Relaxed structures from a DFT study of one Ru atom on free-standing monolayer 1T-TiS2 with two S vacancies, one in each face and as close as they can be

They can include metastable forms and reference structures, such as a clean host or a free molecule. Learned potentials proposed many of the starting structures, and made any amorphous part.

A slab (RuS30Ti16), relaxed in r2SCAN+rVV10:
47
Lattice="13.645 0 0 -6.8225 11.8169 0 0 0 17" pbc="T T F"
S -3.861 11.421 6.632
S 7.651 8.148 7.011
S 5.96 5.231 7.142
S 4.388 2.477 7.152
S 9.388 5.26 7.245
S -2.497 8.303 7.163
S 0.635 2.364 7.256
S -0.896 5.372 7.268
S 2.537 5.424 7.252
S 0.9 8.394 7.325
S -0.731 11.318 7.257
S 7.662 2.374 7.361
S 11.029 2.374 7.416
S 2.564 11.348 7.464
S 4.376 8.578 7.563
Ti -5.317 10.224 7.892
Ti 2.519 1.37 8.28
Ti 5.976 7.026 8.437
Ti 9.363 7.367 8.508
Ti 0.863 4.448 8.614
Ti -0.857 7.383 8.628
Ti -2.5 10.346 8.577
Ti 5.934 1.452 8.726
Ti 4.188 4.26 8.663
Ti 7.713 4.311 8.728
Ti -2.606 4.517 8.735
Ti 2.583 7.363 8.71
Ti 12.625 1.65 8.85
Ti 0.717 10.33 8.808
Ti 9.275 1.502 8.945
S 6.39 11.087 8.866
Ti 3.96 10.472 8.992
Ru -5.069 11.594 9.78
S 2.494 3.289 9.946
S -4.304 9.259 9.904
S 4.064 0.433 10.049
S 4.331 6.333 10.008
S 7.614 6.438 9.974
S 5.907 3.403 10.11
S 0.868 6.349 10.067
S -2.577 6.426 10.067
S -0.925 9.281 10.112
S 7.526 0.474 10.24
S -0.834 3.476 10.189
S 9.345 3.54 10.231
S 2.496 9.298 10.286
S 10.987 0.599 10.368

A slab (RuS30Ti16, net moment 3 μB), relaxed in r2SCAN+rVV10:
47
Lattice="13.645 0 0 -6.8225 11.8169 0 0 0 17" pbc="T T F"
S 4.378 2.532 6.952
S 11.047 2.46 7.049
S -0.848 5.42 7.026
S 9.383 5.419 7.03
S 2.587 5.458 7.05
S -2.559 8.371 7.028
S -0.801 11.331 7.05
S 0.816 2.385 7.092
S 7.707 2.465 7.067
S 5.989 5.445 7.072
S 7.65 8.34 7.051
S 0.879 8.387 7.072
S -4.352 11.336 7.09
S 4.28 8.496 7.204
S 2.678 11.283 7.201
Ti 2.807 1.623 8.248
Ti 0.851 4.445 8.414
Ti -0.864 7.388 8.42
Ti -2.55 10.348 8.414
Ti 6.091 1.495 8.495
Ti 9.4 1.483 8.537
Ti -0.94 1.638 8.473
Ti 7.684 4.436 8.5
Ti 4.329 4.53 8.49
Ti 11.039 4.47 8.451
Ti 9.392 7.332 8.461
Ti 2.532 7.355 8.478
Ti 5.983 7.402 8.538
Ti -5.883 10.19 8.474
Ti 0.808 10.344 8.478
Ti 4.138 10.273 8.795
S 4.204 0.537 9.792
S 2.567 3.384 9.79
S 7.635 0.489 9.93
S -0.822 3.462 9.895
S 5.984 3.462 9.892
S 9.396 3.511 9.907
S -2.544 6.417 9.872
S 0.833 6.384 9.863
S 4.235 6.378 9.926
S 7.728 6.391 9.906
S -4.242 9.388 9.895
S -0.884 9.362 9.863
Ru 6.253 11.494 9.862
S 11.005 0.639 10.037
S 6.051 9.217 10.036
S 2.481 9.316 10.048

A slab (RuS30Ti16, net moment 2 μB), relaxed in r2SCAN+rVV10:
47
Lattice="13.645 0 0 -6.8225 11.8169 0 0 0 17" pbc="T T F"
S 4.374 2.528 6.948
S 11.049 2.462 7.029
S -0.844 5.427 7.024
S 9.378 5.414 7.014
S 2.591 5.459 7.043
S 7.657 8.34 7.031
S -2.548 8.37 7.025
S -0.798 11.332 7.041
S 0.816 2.389 7.081
S 7.705 2.465 7.052
S 5.988 5.441 7.056
S 0.882 8.388 7.073
S -4.347 11.331 7.08
S 4.28 8.505 7.198
S 2.684 11.277 7.195
Ti 2.802 1.617 8.245
Ti 0.859 4.454 8.407
Ti 11.041 4.489 8.445
Ti -0.857 7.389 8.43
Ti -2.533 10.344 8.408
Ti 6.088 1.494 8.489
Ti 9.402 1.497 8.503
Ti -0.943 1.666 8.461
Ti 7.693 4.44 8.485
Ti 4.332 4.527 8.488
Ti 9.411 7.319 8.453
Ti 2.543 7.356 8.469
Ti 5.999 7.397 8.501
Ti -5.852 10.169 8.464
Ti 0.816 10.349 8.469
Ti 4.141 10.275 8.809
S 4.21 0.538 9.787
S 2.571 3.383 9.783
S 7.647 0.496 9.915
S -0.812 3.458 9.893
S 5.989 3.462 9.881
S 9.396 3.499 9.895
S -2.532 6.42 9.879
S 0.846 6.383 9.861
S 4.249 6.382 9.912
S 7.721 6.393 9.894
S -4.236 9.391 9.894
S -0.873 9.367 9.862
Ru 6.291 11.515 9.907
S 11.019 0.627 10.017
S 6.05 9.236 10.012
S 2.488 9.318 10.052

A slab (RuS30Ti16, net moment 2 μB), relaxed in r2SCAN+rVV10:
47
Lattice="13.645 0 0 -6.8225 11.8169 0 0 0 17" pbc="T T F"
S -3.974 11.184 6.613
S 4.437 2.57 6.892
S -2.463 8.199 7.025
S -0.653 11.307 7.017
S 5.904 5.31 7.102
S 7.616 8.301 7.064
S 7.709 2.472 7.161
S -0.862 5.296 7.207
S 9.35 5.335 7.151
S 0.944 8.328 7.206
S 2.481 5.38 7.257
S 11.006 2.444 7.353
S 2.63 11.369 7.362
S 0.632 2.136 7.498
S 4.39 8.616 7.58
Ti 2.887 1.262 7.964
Ti -5.434 10.226 8.116
Ti -2.304 10.22 8.305
Ti 6.041 1.448 8.486
Ti 5.964 7.077 8.457
Ti -0.83 7.343 8.543
Ti 9.421 7.298 8.475
Ti 4.181 4.283 8.595
Ti 7.666 4.355 8.627
Ti 0.792 10.305 8.629
Ti 0.773 4.456 8.67
Ti 10.987 4.512 8.681
Ti 2.559 7.349 8.657
Ti 9.221 1.571 8.795
Ti 12.42 1.692 9.005
Ti 3.933 10.51 8.982
S 6.404 11.084 9.236
Ru 1.12 1.119 9.544
S 4.181 0.39 9.689
S -4.194 9.397 9.773
S 2.465 3.078 9.872
S 7.633 6.468 9.947
S 5.899 3.365 9.967
S 4.308 6.283 9.977
S -2.586 6.489 10.008
S -0.895 9.301 9.967
S 7.491 0.474 10.063
S 9.268 3.567 10.143
S 0.852 6.359 10.062
S 2.45 9.311 10.219
S -0.964 3.588 10.255
S 10.787 0.644 10.387

A slab (RuS30Ti16), relaxed in r2SCAN+rVV10:
47
Lattice="13.645 0 0 -6.8225 11.8169 0 0 0 17" pbc="T T F"
S -3.786 11.382 6.562
S 4.412 2.591 6.944
S 7.57 8.129 6.862
S -2.502 8.28 6.959
S -0.627 11.385 7.021
S 7.774 2.55 7.166
S 9.411 5.366 7.153
S 2.477 5.476 7.245
S 5.94 5.477 7.22
S 0.912 8.406 7.159
S -0.811 5.346 7.252
S 4.287 8.523 7.291
S 2.713 11.367 7.338
S 11.1 2.452 7.356
Ti -5.64 10.269 7.576
S 0.561 0.873 7.792
Ti 2.92 1.45 8.179
Ti -2.433 10.349 8.213
Ti 9.357 7.375 8.444
Ti 6.103 1.508 8.478
Ti -0.9 7.492 8.471
Ti 4.293 4.518 8.562
Ti 7.626 4.481 8.612
Ti 2.605 7.485 8.611
Ti 0.898 10.361 8.563
Ti 9.248 1.513 8.746
Ti 11.001 4.524 8.707
Ti 5.979 7.588 8.689
Ti 0.82 4.732 8.789
Ti 4.265 10.364 8.919
Ti 12.368 1.587 9.008
Ru 6.686 10.901 9.295
S -4.442 9.621 9.479
S 4.235 0.458 9.728
S 2.461 3.224 9.677
S -0.938 9.406 9.857
S 7.559 0.478 10.049
S 5.932 3.462 9.964
S 4.245 6.397 10.006
S 7.738 6.522 9.955
S -2.606 6.563 9.951
S -0.833 3.53 10.146
S 9.312 3.559 10.097
S 0.811 6.54 10.087
S 2.432 9.327 10.124
S 10.875 0.506 10.359
S 5.735 9.161 10.438

A slab (RuS30Ti16, net moment 2 μB), relaxed in r2SCAN+rVV10:
47
Lattice="13.645 0 0 -6.8225 11.8169 0 0 0 17" pbc="T T F"
S 1.048 2.805 6.602
S -4.769 11.596 6.747
S 4.373 2.493 6.824
S 7.679 8.131 6.815
S 6.028 5.226 6.881
S 9.47 5.209 7.032
S -0.905 5.356 7.043
S 2.586 5.485 6.996
S -2.535 8.343 6.969
S 0.884 8.356 7.028
S -0.87 11.284 6.96
S 7.746 2.342 7.065
S 2.561 11.339 7.199
S 4.392 8.578 7.342
Ru 0.039 0.931 7.496
S 11.495 2.115 7.482
Ti -5.664 9.986 8.037
Ti 2.628 1.727 8.096
Ti 6.002 7.007 8.239
Ti 9.476 7.182 8.343
Ti 5.925 1.45 8.403
Ti 0.873 4.378 8.378
Ti 4.296 4.407 8.37
Ti -0.774 7.316 8.375
Ti 2.591 7.34 8.446
Ti -2.386 10.237 8.422
Ti 7.757 4.257 8.468
Ti 0.739 10.319 8.466
Ti -2.497 4.448 8.595
Ti 9.257 1.448 8.708
Ti 3.863 10.403 8.796
S 6.229 10.934 9.112
Ti 12.553 1.515 9.449
S 4.051 0.497 9.607
S -4.31 9.328 9.691
S 2.539 3.372 9.751
S 5.935 3.386 9.821
S 0.891 6.407 9.813
S 4.333 6.353 9.799
S 7.655 6.392 9.761
S 7.48 0.452 9.935
S -2.535 6.432 9.879
S -0.92 9.281 9.88
S 9.391 3.473 9.98
S 2.38 9.263 10.041
S -0.7 3.663 10.157
S 10.673 0.423 10.398

A slab (RuS30Ti16, net moment 2 μB), relaxed in r2SCAN+rVV10:
47
Lattice="13.645 0 0 -6.8225 11.8169 0 0 0 17" pbc="T T F"
S 10.887 2.661 6.903
S 7.747 8.103 6.909
S 9.295 5.372 7.004
S 0.849 8.366 7.013
S 4.285 8.377 6.993
S 2.574 11.343 6.99
S 4.245 2.457 7.134
S 7.568 2.482 7.056
S 2.527 5.344 7.111
S 5.928 5.324 7.061
S -0.814 5.416 7.096
S -2.542 8.408 7.103
S -0.935 11.337 7.113
S 0.682 2.109 7.417
S -4.661 11.362 7.413
Ti 9.234 1.531 8.351
Ti 5.947 7.246 8.359
Ti 2.535 7.351 8.411
Ti 4.032 10.211 8.406
Ti 0.813 10.339 8.415
Ti 12.352 2.2 8.519
Ti -2.66 4.665 8.459
Ti -4.112 7.186 8.467
Ti -0.81 7.408 8.463
Ti 8.088 9.607 8.521
Ru 6.807 11.811 8.534
Ti 6.016 1.456 8.593
Ti 2.795 1.615 8.614
Ti 7.648 4.419 8.567
Ti 4.268 4.486 8.599
Ti 0.843 4.587 8.639
Ti -2.414 10.255 8.647
S 11.447 0.449 9.636
S 6.112 9.691 9.631
S 7.758 0.473 9.898
S 9.374 3.414 9.862
S 7.64 6.413 9.868
S 4.287 6.485 9.901
S 2.575 9.362 9.88
S 4.251 0.473 10.014
S 2.534 3.451 10.013
S 5.972 3.453 9.978
S -2.488 6.439 9.98
S 0.901 6.498 9.955
S -0.745 9.344 9.962
S -0.935 3.744 10.092
S -4.048 9.137 10.097

A slab (RuS30Ti16, net moment 2 μB), relaxed in r2SCAN+rVV10:
47
Lattice="13.645 0 0 -6.8225 11.8169 0 0 0 17" pbc="T T F"
S 0.954 2.83 6.586
S 10.846 2.521 7.182
S -4.487 11.039 7.176
S 4.325 2.644 7.261
S 7.45 2.522 7.354
S 9.246 5.441 7.373
S -0.876 5.465 7.374
S 2.651 5.548 7.364
S -2.605 8.337 7.406
S -0.912 11.341 7.444
S 5.946 5.47 7.468
S 7.596 8.232 7.467
S 0.864 8.424 7.454
S 4.305 8.396 7.552
S 2.766 11.361 7.705
Ti 2.403 1.439 7.882
Ti -0.713 2.088 7.94
Ti 10.907 4.532 8.648
Ti 9.021 1.641 8.652
Ti 1.03 4.494 8.715
Ti -2.575 10.267 8.744
Ti -0.845 7.321 8.789
Ti 7.759 10.006 8.833
S 12.996 0.014 8.905
Ti 5.674 1.527 8.866
Ti 4.249 4.508 8.881
Ti 7.525 4.479 8.921
Ti 9.409 7.298 8.888
Ti 2.491 7.351 8.903
Ti 0.787 10.376 8.856
Ti 5.958 7.261 9.057
Ti 4.243 10.055 9.054
Ru 1.375 1.716 9.832
S 3.675 0.62 9.924
S -0.6 3.132 9.97
S 7.566 0.582 10.189
S 9.439 3.367 10.161
S -2.525 6.308 10.226
S 0.791 6.403 10.24
S -0.939 9.41 10.222
S 5.887 3.402 10.301
S -4.264 9.342 10.277
S 2.501 3.646 10.376
S 7.709 6.331 10.381
S 4.182 6.371 10.372
S 6.029 9.249 10.414
S 2.512 9.373 10.381

A slab (RuS30Ti16), relaxed in r2SCAN+rVV10:
47
Lattice="13.645 0 0 -6.8225 11.8169 0 0 0 17" pbc="T T F"
S 4.338 2.526 6.769
S 0.739 2.688 6.786
S 7.72 2.453 7.023
S 11.001 2.542 6.981
S 6.043 5.42 7.018
S -0.913 5.479 6.961
S 2.598 5.524 6.955
S 0.947 8.395 6.982
S -0.794 11.256 6.997
S 9.381 5.421 7.08
S -2.56 8.393 7.071
Ru 5.535 11.323 7.05
S 2.949 11.357 7.1
S 7.683 8.277 7.164
S 4.418 8.464 7.207
S -5.792 11.682 7.532
Ti 2.576 1.806 8.004
Ti 12.639 1.387 8.219
Ti 0.834 4.501 8.295
Ti 4.29 4.497 8.335
Ti 1.083 10.365 8.336
Ti 5.983 1.463 8.351
Ti -0.75 7.333 8.394
Ti 2.629 7.441 8.409
Ti 9.362 1.55 8.521
Ti -2.496 4.394 8.517
Ti 7.678 4.412 8.496
Ti -4.171 7.236 8.544
Ti -2.267 10.186 8.521
Ti 5.898 7.202 8.582
Ti 7.574 9.803 8.779
Ti 4.399 10.437 8.894
S 3.991 0.495 9.438
S 2.504 3.376 9.655
S 7.648 0.497 9.786
S -0.785 3.442 9.764
S 5.908 3.377 9.789
S 0.883 6.407 9.795
S 9.403 3.46 9.914
S 4.18 6.31 9.908
S 7.724 6.295 9.946
S -2.463 6.412 9.899
S 2.481 9.339 9.939
S -4.15 9.362 9.902
S -0.701 9.357 9.858
S 11.196 0.671 10.034
S 5.929 9.172 10.23

A slab (RuS30Ti16, net moment 2 μB), relaxed in r2SCAN+rVV10:
47
Lattice="13.645 0 0 -6.8225 11.8169 0 0 0 17" pbc="T T F"
S 4.185 8.221 6.364
S -2.484 8.312 6.446
S 7.721 8.388 6.352
S -4.172 11.37 6.393
S 4.319 2.474 6.498
S 5.979 5.317 6.455
S 7.818 2.462 6.626
S 9.481 5.312 6.6
S 0.88 8.462 6.625
S -0.67 11.347 6.566
S 2.435 5.355 6.659
S -0.811 5.304 6.756
S 11.341 2.179 7.139
S 3 11.346 7.137
Ti 5.9 7.364 7.641
Ru 5.36 11.731 7.632
Ti -5.691 10.224 7.771
Ti -2.433 10.289 7.823
Ti 2.889 1.366 7.933
Ti 9.391 7.339 7.86
Ti 2.671 7.41 7.862
Ti -0.88 7.466 7.948
Ti 6.072 1.486 7.979
Ti 4.278 4.392 7.97
Ti 7.652 4.527 7.995
Ti -2.558 4.574 8.238
Ti 0.808 10.301 8.152
Ti 9.159 1.649 8.294
Ti 0.85 4.734 8.32
S 0.622 0.679 8.636
S 5.914 9.649 8.895
Ti 12.235 1.661 9.246
Ti 3.878 10.769 9.242
S 2.529 3.318 9.28
S 4.364 6.48 9.267
S 7.606 6.533 9.259
S -4.239 9.38 9.272
S 4.311 0.431 9.377
S 5.948 3.513 9.395
S -2.604 6.561 9.448
S -0.897 9.347 9.432
S 0.881 6.557 9.525
S 7.561 0.495 9.569
S 9.29 3.612 9.58
S 2.386 9.114 9.692
S -0.803 3.791 9.852
S 10.662 0.758 10.647

A slab (RuS30Ti16), relaxed in r2SCAN+rVV10:
47
Lattice="13.645 0 0 -6.8225 11.8169 0 0 0 17" pbc="T T F"
S -4.035 11.212 6.833
S 4.317 2.477 6.896
S -2.492 8.314 6.93
S 7.656 8.287 6.905
S -0.707 11.35 6.95
S 7.727 2.489 7.01
S 5.937 5.408 7.004
S 9.365 5.419 6.99
S 0.908 8.415 7.025
S 11.039 2.572 7.138
S -0.78 5.404 7.141
S 2.482 5.46 7.101
S 4.317 8.472 7.075
S 2.716 11.403 7.142
S 0.474 0.778 8.037
Ti -5.766 10.143 8.243
Ti 2.89 1.364 8.251
Ti -2.467 10.293 8.308
Ti 6.098 1.496 8.37
Ti 4.279 4.489 8.422
Ti 7.629 4.495 8.438
Ti -4.213 7.344 8.386
Ti -0.85 7.529 8.414
Ti 2.655 7.463 8.416
Ti 0.881 10.377 8.393
Ti -2.658 4.666 8.535
Ti 6.032 7.421 8.488
Ti 9.312 1.58 8.567
Ti 4.215 10.32 8.592
Ti 0.827 4.795 8.715
Ti 12.331 1.971 8.874
S 2.433 3.264 9.602
Ru 6.1 11.395 9.574
S 4.286 0.475 9.768
S 5.932 3.455 9.814
S 7.731 6.396 9.846
S -4.204 9.415 9.762
S -0.786 9.423 9.831
S 7.608 0.514 9.88
S 9.312 3.563 9.916
S 4.256 6.374 9.855
S -2.554 6.584 9.903
S 6.174 9.184 9.93
S 2.576 9.369 9.935
S 0.899 6.615 9.986
S -0.87 3.783 10.132
S 10.927 0.647 10.167

A slab (S30Ti16, net moment 2 μB), relaxed in r2SCAN+rVV10:
46
Lattice="13.645 0 0 -6.8225 11.8169 0 0 0 17" pbc="T T F"
S 7.694 8.109 6.877
S -4.059 11.384 6.875
S 4.399 2.496 7.037
S 5.977 5.228 7.039
S -2.492 8.295 7.127
S 7.666 2.431 7.222
S 10.985 2.45 7.231
S 9.391 5.295 7.153
S -0.856 5.36 7.217
S 2.524 5.4 7.187
S 0.868 8.347 7.217
S -0.774 11.322 7.151
S 2.487 11.364 7.23
S 0.759 2.307 7.339
S 4.321 8.474 7.34
Ti -5.512 10.039 7.924
S 6.182 11.166 8.072
Ti 2.821 1.601 8.322
Ti 5.962 7.041 8.324
Ti 9.43 7.241 8.502
Ti -2.44 10.315 8.5
Ti 0.857 4.409 8.617
Ti 4.254 4.401 8.597
Ti -0.853 7.35 8.588
Ti 2.55 7.34 8.617
Ti 6.044 1.446 8.655
Ti 12.513 1.665 8.657
Ti 7.707 4.328 8.657
Ti -2.595 4.5 8.659
Ti 0.744 10.282 8.659
Ti 3.93 10.434 8.657
Ti 9.271 1.504 8.766
S -4.413 9.405 9.777
S 4.153 0.471 9.893
S 2.566 3.327 9.941
S 4.339 6.399 9.942
S 7.608 6.453 9.895
S 5.956 3.418 10.027
S -2.576 6.435 10.036
S 0.872 6.354 10.029
S -0.923 9.3 10.035
S 7.582 0.45 10.123
S 11.007 0.502 10.125
S -0.869 3.438 10.099
S 9.34 3.493 10.123
S 2.526 9.319 10.098
